Relaxed structures from a DFT study of these cases:
- P in place of one Ti atom 0.4 Å below the Si/Ti-terminated TiSi(210) surface; axes b < c < a
- P in place of one Ti atom 0.8 Å below the Si/Ti-terminated TiSi(210) surface; axes b < c < a
- P in place of one Ti atom 3.1 Å below the Si/Ti-terminated TiSi(210) surface; axes b < c < a
- P in place of one Ti atom 5.1 Å below the Si/Ti-terminated TiSi(210) surface; axes b < c < a

They can include metastable forms, forms that only their symmetry keeps from distorting, and reference structures, such as a clean host or a free molecule. Many lattices were held, and may come from another functional. Learned potentials proposed many of the starting structures, and made any amorphous part.

A slab (1 P, 40 Si and 39 Ti atoms), relaxed in rev-vdW-DF2 with the first 24 atoms held:
80
Lattice="10.9641 0 0 -4.5495 8.8918 0 0 0 24" pbc="T T F"
Si 2.249 3.132 5.5
Si 7.063 4.437 5.5
Si -0.026 7.578 5.5
Si 4.788 8.883 5.5
Ti 0.701 1.08 5.642
Ti 4.493 4.382 5.642
Ti -1.574 5.526 5.642
Ti 2.218 8.828 5.642
Ti 3.853 1.25 6.136
Ti 8.75 2.393 6.136
Ti 1.578 5.696 6.136
Ti 6.475 6.839 6.136
Si 6.18 2.338 6.278
Si 0.03 3.644 6.278
Si 3.905 6.785 6.278
Si -2.245 8.089 6.278
Si -0.157 1.901 7.926
Si 4.657 3.206 7.926
Si -2.432 6.347 7.926
Si 2.382 7.652 7.926
Ti 2.087 3.151 8.068
Ti 6.984 4.295 8.068
Ti -0.188 7.597 8.068
Ti 4.709 8.741 8.068
Ti 1.444 0.032 8.582
Ti 6.354 1.15 8.567
Ti -0.831 4.479 8.58
Ti 4.075 5.598 8.575
Si 3.776 1.107 8.715
Si 8.592 2.41 8.694
Si 1.495 5.56 8.695
Si 6.317 6.854 8.698
Si 8.412 0.681 10.36
Si 2.262 1.976 10.381
Si 6.134 5.125 10.365
Si -0.012 6.437 10.367
Ti -0.312 1.933 10.494
Ti 4.583 3.071 10.494
Ti -2.589 6.372 10.492
Ti 2.32 7.511 10.479
Ti 7.755 3.248 10.966
Ti 1.68 4.392 10.972
Ti 5.47 7.684 10.971
Ti -0.6 8.837 11.027
Si 6.198 1.196 11.12
Si -0.886 4.341 11.148
Si 3.922 5.633 11.147
Si -3.166 8.772 11.152
Si -0.177 0.767 12.741
Si 1.466 8.33 12.727
Si 3.734 3.861 12.764
Si -2.431 5.243 12.76
Ti 8.226 0.713 12.952
Ti 2.152 1.81 12.996
Ti 5.954 5.149 12.957
Ti -0.111 6.311 12.956
Ti 5.393 2.025 13.389
Ti -0.733 3.165 13.443
Ti 3.057 6.449 13.437
Si 7.657 3.168 13.53
Si 1.52 4.388 13.529
Si 5.359 7.595 13.534
Ti -2.999 7.654 13.466
Si -0.669 8.89 13.707
Ti 1.407 8.331 15.232
Ti -0.244 0.623 15.268
Ti 3.617 3.919 15.264
Ti -2.447 5.097 15.267
Si 1.242 2.801 15.379
Si 6.218 3.887 15.431
Si -0.915 7.16 15.416
P 2.241 0.704 15.515
Si 3.917 8.35 15.455
Ti 7.862 1.893 15.665
Ti 0.671 5.27 15.72
Ti 5.551 6.306 15.655
Si 5.18 1.821 15.974
Si -0.961 3.172 16.136
Si 2.975 6.27 16.117
Si -3.272 7.47 16.102

A slab (1 P, 40 Si and 39 Ti atoms), relaxed in rev-vdW-DF2 with the first 24 atoms held:
80
Lattice="10.9641 0 0 -4.5495 8.8918 0 0 0 24" pbc="T T F"
Si 2.249 3.132 5.5
Si 7.063 4.437 5.5
Si -0.026 7.578 5.5
Si 4.788 8.883 5.5
Ti 0.701 1.08 5.642
Ti 4.493 4.382 5.642
Ti -1.574 5.526 5.642
Ti 2.218 8.828 5.642
Ti 3.853 1.25 6.136
Ti 8.75 2.393 6.136
Ti 1.578 5.696 6.136
Ti 6.475 6.839 6.136
Si 6.18 2.338 6.278
Si 0.03 3.644 6.278
Si 3.905 6.785 6.278
Si -2.245 8.089 6.278
Si -0.157 1.901 7.926
Si 4.657 3.206 7.926
Si -2.432 6.347 7.926
Si 2.382 7.652 7.926
Ti 2.087 3.151 8.068
Ti 6.984 4.295 8.068
Ti -0.188 7.597 8.068
Ti 4.709 8.741 8.068
Ti 1.446 0.033 8.578
Ti 6.35 1.152 8.58
Ti -0.83 4.477 8.572
Ti 4.077 5.598 8.573
Si 3.775 1.111 8.707
Si 8.592 2.405 8.695
Si 1.498 5.56 8.701
Si 6.318 6.856 8.695
Si 8.403 0.68 10.365
Si 2.267 1.974 10.378
Si 6.132 5.127 10.356
Si -0.013 6.426 10.366
Ti -0.312 1.916 10.497
Ti 4.584 3.072 10.493
Ti -2.586 6.368 10.488
Ti 2.304 7.517 10.498
Ti 7.744 3.242 10.958
Ti 1.683 4.383 10.981
Ti 5.47 7.687 10.97
Ti -0.596 8.836 10.999
Si -0.884 4.321 11.129
Si 3.917 5.644 11.14
Si -3.165 8.766 11.14
Si 6.189 1.201 11.16
Si -2.416 5.199 12.732
Si -0.126 0.757 12.762
Si 3.749 3.89 12.751
Si 1.458 8.334 12.769
Ti 5.965 5.161 12.935
Ti 8.246 0.703 12.953
Ti 2.214 1.817 12.997
Ti -0.087 6.256 12.959
Ti -0.732 3.158 13.416
Ti 3.044 6.448 13.444
Ti -3.028 7.563 13.421
Ti 5.34 2.003 13.499
Si 7.648 3.14 13.508
Si 1.54 4.342 13.548
Si 5.341 7.593 13.536
Si -0.758 8.767 13.596
Ti -2.45 5.08 15.231
Ti -0.217 0.633 15.256
Ti 3.636 3.929 15.26
Ti 1.328 8.398 15.283
Si 1.313 2.722 15.418
Si 6.232 3.955 15.365
Si -0.954 7.128 15.425
Si 3.911 8.363 15.438
P 3.475 1.355 15.47
Ti 7.966 1.927 15.657
Ti 0.694 5.262 15.703
Ti 5.598 6.346 15.682
Si -3.211 7.563 16.033
Si -0.896 3.203 16.117
Si 2.979 6.296 16.121
Si 5.504 1.929 16.278

A slab (1 P, 40 Si and 39 Ti atoms), relaxed in rev-vdW-DF2 with the first 24 atoms held:
80
Lattice="10.9641 0 0 -4.5495 8.8918 0 0 0 24" pbc="T T F"
Si 2.249 3.132 5.5
Si 7.063 4.437 5.5
Si -0.026 7.578 5.5
Si 4.788 8.883 5.5
Ti 0.701 1.08 5.642
Ti 4.493 4.382 5.642
Ti -1.574 5.526 5.642
Ti 2.218 8.828 5.642
Ti 3.853 1.25 6.136
Ti 8.75 2.393 6.136
Ti 1.578 5.696 6.136
Ti 6.475 6.839 6.136
Si 6.18 2.338 6.278
Si 0.03 3.644 6.278
Si 3.905 6.785 6.278
Si -2.245 8.089 6.278
Si -0.157 1.901 7.926
Si 4.657 3.206 7.926
Si -2.432 6.347 7.926
Si 2.382 7.652 7.926
Ti 2.087 3.151 8.068
Ti 6.984 4.295 8.068
Ti -0.188 7.597 8.068
Ti 4.709 8.741 8.068
Ti 1.443 0.029 8.574
Ti 6.354 1.149 8.572
Ti -0.831 4.478 8.572
Ti 4.072 5.6 8.596
Si 3.774 1.115 8.697
Si 8.593 2.41 8.697
Si 1.496 5.557 8.696
Si 6.315 6.854 8.7
Si 8.415 0.677 10.359
Si 2.27 1.981 10.362
Si 6.127 5.124 10.354
Si -0.002 6.424 10.365
Ti -0.305 1.926 10.49
Ti 4.577 3.081 10.509
Ti -2.586 6.365 10.49
Ti 2.329 7.498 10.493
Ti 7.748 3.249 10.974
Ti 1.693 4.386 10.97
Ti 5.469 7.679 10.988
Ti -0.586 8.833 10.973
Si 6.203 1.196 11.133
Si -0.886 4.329 11.127
Si -3.158 8.77 11.136
Si 3.931 5.616 11.22
Si -0.128 0.771 12.746
Si 1.502 8.311 12.75
Si -2.388 5.233 12.759
Ti 8.251 0.743 12.941
Ti 2.209 1.822 12.923
Si 3.788 3.886 12.927
Ti 6.016 5.175 12.921
Ti -0.071 6.276 12.953
Ti 5.391 1.986 13.437
Ti -0.74 3.161 13.417
Ti -2.996 7.615 13.446
Si 7.66 3.176 13.533
Si 1.513 4.36 13.505
Si 5.374 7.602 13.548
Si -0.717 8.804 13.529
Ti 3.076 6.429 13.615
Ti 1.344 8.416 15.249
Ti -0.167 0.663 15.254
Si 1.314 2.755 15.294
Si 6.124 3.922 15.289
Ti -2.464 5.085 15.264
Si -0.931 7.171 15.431
Si 3.957 8.501 15.367
P 3.495 4.833 15.631
Ti 2.984 0.836 15.673
Ti 7.895 1.998 15.713
Ti 0.821 5.304 15.708
Ti 5.546 6.402 15.727
Si 5.337 1.818 16.097
Si -0.861 3.229 16.097
Si -3.182 7.642 16.11
Si 2.885 6.767 16.491

A slab (1 P, 40 Si and 39 Ti atoms), relaxed in rev-vdW-DF2 with the first 24 atoms held:
80
Lattice="10.9641 0 0 -4.5495 8.8918 0 0 0 24" pbc="T T F"
Si 2.249 3.132 5.5
Si 7.063 4.437 5.5
Si -0.026 7.578 5.5
Si 4.788 8.883 5.5
Ti 0.701 1.08 5.642
Ti 4.493 4.382 5.642
Ti -1.574 5.526 5.642
Ti 2.218 8.828 5.642
Ti 3.853 1.25 6.136
Ti 8.75 2.393 6.136
Ti 1.578 5.696 6.136
Ti 6.475 6.839 6.136
Si 6.18 2.338 6.278
Si 0.03 3.644 6.278
Si 3.905 6.785 6.278
Si -2.245 8.089 6.278
Si -0.157 1.901 7.926
Si 4.657 3.206 7.926
Si -2.432 6.347 7.926
Si 2.382 7.652 7.926
Ti 2.087 3.151 8.068
Ti 6.984 4.295 8.068
Ti -0.188 7.597 8.068
Ti 4.709 8.741 8.068
Ti 1.442 0.028 8.577
Ti 6.352 1.154 8.572
Ti -0.833 4.478 8.569
Ti 4.073 5.597 8.577
Si 3.774 1.113 8.703
Si 8.593 2.41 8.698
Si 1.494 5.559 8.692
Si 6.315 6.85 8.698
Si 8.412 0.677 10.361
Si 2.268 1.979 10.365
Si 6.133 5.119 10.363
Si -0.01 6.429 10.359
Ti -0.309 1.925 10.493
Ti 4.574 3.073 10.517
Ti -2.59 6.37 10.49
Ti 2.328 7.498 10.501
Ti 7.75 3.243 10.976
Ti 1.678 4.382 10.952
Ti 5.471 7.68 10.975
Ti -0.596 8.838 10.992
Si 6.199 1.2 11.137
Si -0.891 4.332 11.13
Si -3.163 8.771 11.143
Si 3.931 5.596 11.162
Si 1.468 8.335 12.746
Si -0.131 0.779 12.755
Si -2.405 5.223 12.761
Ti 8.251 0.717 12.948
Ti 2.212 1.826 12.934
Si 3.779 3.913 12.938
Ti -0.099 6.293 12.934
Ti 5.99 5.169 12.952
Ti 5.385 1.978 13.45
Ti -0.705 3.183 13.422
Ti 3.07 6.488 13.409
Si 7.668 3.156 13.543
Si 1.552 4.41 13.492
Ti -2.998 7.616 13.454
Si 5.374 7.602 13.534
Si -0.726 8.817 13.583
Ti -0.204 0.633 15.261
Si 1.308 2.73 15.276
Si 6.154 3.863 15.325
Ti -2.446 5.067 15.274
Ti 1.401 8.255 15.258
Si 3.949 8.344 15.43
Si -0.947 7.196 15.451
Ti 2.996 0.915 15.746
Ti 7.906 1.883 15.684
Ti 0.685 5.27 15.685
Ti 5.694 6.385 15.677
Si 3.107 6.063 16.003
Si 5.395 1.723 16.099
Si -0.919 3.155 16.089
Si -3.148 7.685 16.15
P 2.329 3.953 16.933

A slab (1 P, 40 Si and 39 Ti atoms), relaxed in rev-vdW-DF2 with the first 24 atoms held:
80
Lattice="10.9641 0 0 -4.5495 8.8918 0 0 0 24" pbc="T T F"
Si 2.249 3.132 5.5
Si 7.063 4.437 5.5
Si -0.026 7.578 5.5
Si 4.788 8.883 5.5
Ti 0.701 1.08 5.642
Ti 4.493 4.382 5.642
Ti -1.574 5.526 5.642
Ti 2.218 8.828 5.642
Ti 3.853 1.25 6.136
Ti 8.75 2.393 6.136
Ti 1.578 5.696 6.136
Ti 6.475 6.839 6.136
Si 6.18 2.338 6.278
Si 0.03 3.644 6.278
Si 3.905 6.785 6.278
Si -2.245 8.089 6.278
Si -0.157 1.901 7.926
Si 4.657 3.206 7.926
Si -2.432 6.347 7.926
Si 2.382 7.652 7.926
Ti 2.087 3.151 8.068
Ti 6.984 4.295 8.068
Ti -0.188 7.597 8.068
Ti 4.709 8.741 8.068
Ti 1.443 0.033 8.589
Ti 6.345 1.144 8.56
Ti -0.838 4.469 8.579
Ti 4.074 5.599 8.584
Si 3.769 1.113 8.693
Si 8.592 2.378 8.709
Si 1.491 5.559 8.698
Si 6.317 6.855 8.693
Si 2.274 1.987 10.376
Si 6.133 5.13 10.367
Si -0.015 6.433 10.374
Si 8.444 0.692 10.476
Ti -0.293 1.938 10.482
Ti 4.59 3.068 10.49
Ti -2.588 6.387 10.5
Ti 2.308 7.504 10.45
Ti 7.757 3.273 10.957
Ti 1.698 4.397 10.984
Ti 5.525 7.683 10.962
Ti -0.579 8.853 10.973
Si 6.229 1.213 11.131
Si -0.876 4.332 11.143
Si 3.927 5.667 11.167
Si -3.152 8.803 11.175
Si 1.419 8.287 12.699
Si -0.232 0.796 12.753
Si 3.792 3.868 12.771
Si -2.415 5.242 12.763
Ti 2.205 1.817 12.975
Ti 5.991 5.18 12.968
Ti -0.086 6.246 12.986
Ti 5.421 1.963 13.456
Ti -0.674 3.225 13.455
Si 7.697 3.168 13.51
Ti 3.089 6.504 13.486
Ti -2.99 7.611 13.456
Si 1.592 4.361 13.564
Si 5.389 7.615 13.558
Si -0.721 8.785 13.566
P 7.761 0.183 13.925
Ti -0.206 0.62 15.301
Ti 3.637 3.889 15.281
Ti -2.463 5.086 15.274
Si 1.329 2.719 15.446
Si 6.22 3.905 15.424
Ti 1.33 8.289 15.35
Si -0.956 7.154 15.466
Ti 7.9 1.849 15.624
Ti 2.964 0.817 15.71
Ti 0.674 5.247 15.715
Ti 5.613 6.364 15.673
Si 5.269 1.826 16.127
Si -0.924 3.179 16.098
Si -3.186 7.628 16.119
Si 2.983 6.215 16.164
Si 4.003 8.336 16.152

A slab (1 P, 40 Si and 39 Ti atoms), relaxed in rev-vdW-DF2 with the first 24 atoms held:
80
Lattice="10.9641 0 0 -4.5495 8.8918 0 0 0 24" pbc="T T F"
Si 2.249 3.132 5.5
Si 7.063 4.437 5.5
Si -0.026 7.578 5.5
Si 4.788 8.883 5.5
Ti 0.701 1.08 5.642
Ti 4.493 4.382 5.642
Ti -1.574 5.526 5.642
Ti 2.218 8.828 5.642
Ti 3.853 1.25 6.136
Ti 8.75 2.393 6.136
Ti 1.578 5.696 6.136
Ti 6.475 6.839 6.136
Si 6.18 2.338 6.278
Si 0.03 3.644 6.278
Si 3.905 6.785 6.278
Si -2.245 8.089 6.278
Si -0.157 1.901 7.926
Si 4.657 3.206 7.926
Si -2.432 6.347 7.926
Si 2.382 7.652 7.926
Ti 2.087 3.151 8.068
Ti 6.984 4.295 8.068
Ti -0.188 7.597 8.068
Ti 4.709 8.741 8.068
Ti 1.442 0.034 8.573
Ti 6.345 1.146 8.573
Ti -0.834 4.469 8.585
Ti 4.08 5.597 8.583
Si 3.769 1.111 8.689
Si 8.593 2.387 8.721
Si 1.496 5.562 8.698
Si 6.321 6.849 8.696
Si 2.284 1.983 10.369
Si 6.143 5.116 10.379
Si -0.006 6.428 10.372
Si 8.445 0.695 10.453
Ti -0.274 1.938 10.451
Ti 4.59 3.064 10.494
Ti -2.583 6.37 10.491
Ti 2.302 7.522 10.493
Ti 7.769 3.241 11.03
Ti 1.694 4.397 10.973
Ti 5.514 7.687 10.96
Ti -0.566 8.838 10.958
Si -3.123 8.778 11.136
Si 6.215 1.206 11.158
Si -0.878 4.329 11.157
Si 3.921 5.667 11.156
Si -0.177 0.779 12.685
Si 3.757 3.888 12.76
Si -2.395 5.287 12.775
Si 1.605 8.398 12.829
Ti 2.185 1.82 12.958
Ti 5.957 5.222 12.972
Ti -0.067 6.296 12.961
P 8.496 1.276 13.501
Ti 5.356 2.028 13.464
Ti -0.758 3.185 13.462
Si 1.534 4.348 13.543
Ti 3.047 6.409 13.486
Ti -3.027 7.653 13.457
Si 5.317 7.652 13.531
Si -0.693 8.798 13.53
Si 7.568 3.364 13.655
Ti -0.246 0.694 15.248
Ti 3.598 3.931 15.271
Ti -2.493 5.154 15.307
Ti 1.293 8.354 15.327
Si 1.295 2.759 15.444
Si -0.976 7.211 15.447
Si 6.164 3.984 15.571
Si 3.878 8.36 15.604
Ti 2.943 0.865 15.663
Ti 7.876 1.955 15.736
Ti 0.671 5.31 15.69
Ti 5.588 6.433 15.676
Si 5.242 1.858 16.119
Si -3.217 7.703 16.109
Si -0.933 3.264 16.155
Si 2.966 6.267 16.171

A slab (1 P, 40 Si and 39 Ti atoms), relaxed in rev-vdW-DF2 with the first 24 atoms held:
80
Lattice="10.9641 0 0 -4.5495 8.8918 0 0 0 24" pbc="T T F"
Si 2.249 3.132 5.5
Si 7.063 4.437 5.5
Si -0.026 7.578 5.5
Si 4.788 8.883 5.5
Ti 0.701 1.08 5.642
Ti 4.493 4.382 5.642
Ti -1.574 5.526 5.642
Ti 2.218 8.828 5.642
Ti 3.853 1.25 6.136
Ti 8.75 2.393 6.136
Ti 1.578 5.696 6.136
Ti 6.475 6.839 6.136
Si 6.18 2.338 6.278
Si 0.03 3.644 6.278
Si 3.905 6.785 6.278
Si -2.245 8.089 6.278
Si -0.157 1.901 7.926
Si 4.657 3.206 7.926
Si -2.432 6.347 7.926
Si 2.382 7.652 7.926
Ti 2.087 3.151 8.068
Ti 6.984 4.295 8.068
Ti -0.188 7.597 8.068
Ti 4.709 8.741 8.068
Ti 1.441 0.032 8.58
Ti 6.344 1.146 8.572
Ti -0.835 4.47 8.581
Ti 4.077 5.599 8.578
Si 3.768 1.111 8.691
Si 8.589 2.382 8.709
Si 1.495 5.56 8.698
Si 6.32 6.849 8.682
Si 2.273 1.983 10.369
Si 6.13 5.125 10.361
Si -0.012 6.427 10.37
Si 8.435 0.708 10.477
Ti -0.295 1.937 10.472
Ti 4.588 3.065 10.487
Ti -2.588 6.371 10.506
Ti 2.308 7.517 10.481
Ti 5.505 7.686 10.916
Ti 7.751 3.268 10.972
Ti 1.692 4.395 10.978
Ti -0.579 8.842 10.966
Si -0.88 4.326 11.148
Si 3.925 5.658 11.147
Si 6.22 1.22 11.161
Si -3.154 8.793 11.156
Si -0.228 0.781 12.717
Si 3.746 3.874 12.755
Si -2.421 5.192 12.78
Si 1.521 8.382 12.766
Ti 2.193 1.805 12.961
Ti 5.981 5.12 12.963
Ti -0.084 6.266 12.96
Si 5.423 7.54 13.426
Ti -2.973 7.603 13.437
Ti 5.341 2.016 13.458
Ti -0.706 3.189 13.455
Ti 3.066 6.425 13.451
Si -0.711 8.789 13.532
Si 7.671 3.079 13.567
Si 1.549 4.346 13.552
P 3.79 8.558 14.696
Ti -0.298 0.582 15.27
Ti 3.604 3.949 15.278
Ti -2.467 5.104 15.285
Ti 1.379 8.381 15.299
Si 1.298 2.708 15.429
Si -0.934 7.183 15.423
Si 6.204 3.964 15.458
Ti 2.971 0.835 15.684
Ti 0.683 5.264 15.701
Ti 5.544 6.48 15.689
Ti 7.889 1.811 15.754
Si 5.249 1.874 16.118
Si -0.943 3.195 16.101
Si -3.182 7.647 16.085
Si 2.957 6.305 16.159
Si 4.108 8.385 16.973

A slab (1 P, 40 Si and 39 Ti atoms), relaxed in rev-vdW-DF2 with the first 24 atoms held:
80
Lattice="10.9641 0 0 -4.5495 8.8918 0 0 0 24" pbc="T T F"
Si 2.249 3.132 5.5
Si 7.063 4.437 5.5
Si -0.026 7.578 5.5
Si 4.788 8.883 5.5
Ti 0.701 1.08 5.642
Ti 4.493 4.382 5.642
Ti -1.574 5.526 5.642
Ti 2.218 8.828 5.642
Ti 3.853 1.25 6.136
Ti 8.75 2.393 6.136
Ti 1.578 5.696 6.136
Ti 6.475 6.839 6.136
Si 6.18 2.338 6.278
Si 0.03 3.644 6.278
Si 3.905 6.785 6.278
Si -2.245 8.089 6.278
Si -0.157 1.901 7.926
Si 4.657 3.206 7.926
Si -2.432 6.347 7.926
Si 2.382 7.652 7.926
Ti 2.087 3.151 8.068
Ti 6.984 4.295 8.068
Ti -0.188 7.597 8.068
Ti 4.709 8.741 8.068
Ti 1.484 0.046 8.547
Ti 6.342 1.156 8.572
Ti -0.826 4.475 8.579
Ti 4.078 5.612 8.593
Si 3.778 1.119 8.708
Si 8.588 2.432 8.675
Si 1.506 5.554 8.708
Si 6.378 6.879 8.747
Si 8.298 0.797 10.347
Si 2.244 1.929 10.384
Si 6.138 5.119 10.393
Si -0.007 6.404 10.375
P 4.856 7.714 10.408
Ti -0.336 1.909 10.488
Ti 4.558 3.076 10.492
Ti -2.558 6.336 10.481
Ti 2.321 7.51 10.489
Ti 7.715 3.237 10.969
Ti 1.684 4.365 10.985
Ti -0.633 8.816 10.982
Si -3.287 8.699 11.095
Si 6.124 1.191 11.16
Si -0.896 4.3 11.154
Si 3.947 5.63 11.242
Si -0.185 0.729 12.742
Si 3.708 3.806 12.784
Si -2.447 5.197 12.758
Si 1.459 8.281 12.762
Ti 8.199 0.685 12.963
Ti 2.157 1.76 12.99
Ti 5.926 5.074 13.001
Ti -0.102 6.226 12.972
Ti -0.751 3.117 13.448
Si 5.304 7.541 13.441
Ti -3.029 7.577 13.447
Ti 5.32 1.957 13.47
Si 7.624 3.117 13.546
Ti 3.021 6.384 13.511
Si -0.75 8.75 13.547
Si 1.516 4.297 13.56
Ti -0.206 0.603 15.264
Ti 3.595 3.885 15.296
Ti -2.486 5.046 15.269
Ti 1.318 8.321 15.276
Si -0.97 7.136 15.45
Si 3.914 8.316 15.41
Si 1.308 2.695 15.47
Si 6.183 3.878 15.463
Ti 2.941 0.79 15.695
Ti 7.874 1.86 15.687
Ti 0.67 5.24 15.716
Ti 5.593 6.325 15.668
Si 5.247 1.792 16.132
Si -0.937 3.151 16.116
Si -3.216 7.6 16.104
Si 2.968 6.248 16.157

A slab (1 P, 40 Si and 39 Ti atoms), relaxed in rev-vdW-DF2 with the first 24 atoms held:
80
Lattice="10.9641 0 0 -4.5495 8.8918 0 0 0 24" pbc="T T F"
Si 2.249 3.132 5.5
Si 7.063 4.437 5.5
Si -0.026 7.578 5.5
Si 4.788 8.883 5.5
Ti 0.701 1.08 5.642
Ti 4.493 4.382 5.642
Ti -1.574 5.526 5.642
Ti 2.218 8.828 5.642
Ti 3.853 1.25 6.136
Ti 8.75 2.393 6.136
Ti 1.578 5.696 6.136
Ti 6.475 6.839 6.136
Si 6.18 2.338 6.278
Si 0.03 3.644 6.278
Si 3.905 6.785 6.278
Si -2.245 8.089 6.278
Si -0.157 1.901 7.926
Si 4.657 3.206 7.926
Si -2.432 6.347 7.926
Si 2.382 7.652 7.926
Ti 2.087 3.151 8.068
Ti 6.984 4.295 8.068
Ti -0.188 7.597 8.068
Ti 4.709 8.741 8.068
Ti 1.479 0.063 8.546
Ti 6.357 1.152 8.579
Ti -0.837 4.47 8.581
Ti 4.084 5.593 8.581
Si 3.791 1.121 8.703
Si 8.589 2.382 8.735
Si 1.493 5.56 8.702
Si 6.321 6.902 8.753
Si 6.128 5.032 10.327
Si 8.518 0.567 10.441
Si 2.285 2.012 10.366
Si -0.033 6.432 10.369
Ti -0.291 1.971 10.494
Ti 4.583 3.071 10.508
Ti -2.607 6.36 10.513
Ti 2.256 7.522 10.492
Ti 7.755 3.233 10.996
Ti 1.669 4.397 10.981
Ti -0.602 8.851 10.98
Si 6.226 1.194 11.14
Si -3.206 8.843 11.093
Si -0.892 4.335 11.16
Si 3.937 5.738 11.181
P 6.144 7.171 11.492
Si 3.708 3.901 12.749
Si -0.198 0.82 12.759
Si -2.407 5.203 12.795
Si 1.451 8.331 12.771
Ti 8.189 0.738 13.024
Ti 2.161 1.807 12.973
Ti 5.952 5.14 12.981
Ti -0.101 6.274 12.964
Ti 5.308 2.004 13.436
Ti -0.762 3.18 13.473
Ti 2.985 6.43 13.509
Ti -3.039 7.597 13.453
Si -0.756 8.788 13.547
Si 7.609 3.159 13.572
Si 1.511 4.331 13.553
Si 5.235 7.649 13.59
Ti -0.225 0.631 15.269
Ti 3.574 3.917 15.272
Ti -2.513 5.089 15.293
Ti 1.298 8.361 15.292
Si -0.987 7.173 15.449
Si 1.289 2.732 15.459
Si 6.158 3.926 15.47
Si 3.876 8.38 15.56
Ti 2.921 0.825 15.692
Ti 7.849 1.92 15.717
Ti 0.661 5.276 15.704
Ti 5.576 6.365 15.693
Si 5.217 1.838 16.112
Si -0.948 3.194 16.133
Si -3.224 7.639 16.131
Si 2.958 6.272 16.168
